Relaxed crystal structures

RbBF4 (P4/n), relaxed in r2SCAN:
{"group": "P4/n", "origin": 1, "cell": {"a": 6.354, "c": 4.267}, "sites": [["Rb", "2c", 0, 0.5, 0.6527], ["B", "2a", 0, 0, 0], ["F", "8g", 0.0716, 0.1662, 0.1881]]}

RbLiSiF6 (P-31c), relaxed in r2SCAN:
{"group": "P-31c", "cell": {"a": 5.019, "c": 12.023}, "sites": [["Rb", "2b", 0, 0, 0], ["Li", "2c", "1/3", "2/3", 0.25], ["Si", "2d", "2/3", "1/3", 0.25], ["F", "12i", 0.3994, 0.048, 0.1688]]}

NaLiSiF6 (P-31c), relaxed in r2SCAN:
{"group": "P-31c", "cell": {"a": 4.931, "c": 9.502}, "sites": [["Na", "2b", 0, 0, 0], ["Li", "2c", "1/3", "2/3", 0.25], ["Si", "2d", "2/3", "1/3", 0.25], ["F", "12i", 0.3899, 0.046, 0.1481]]}
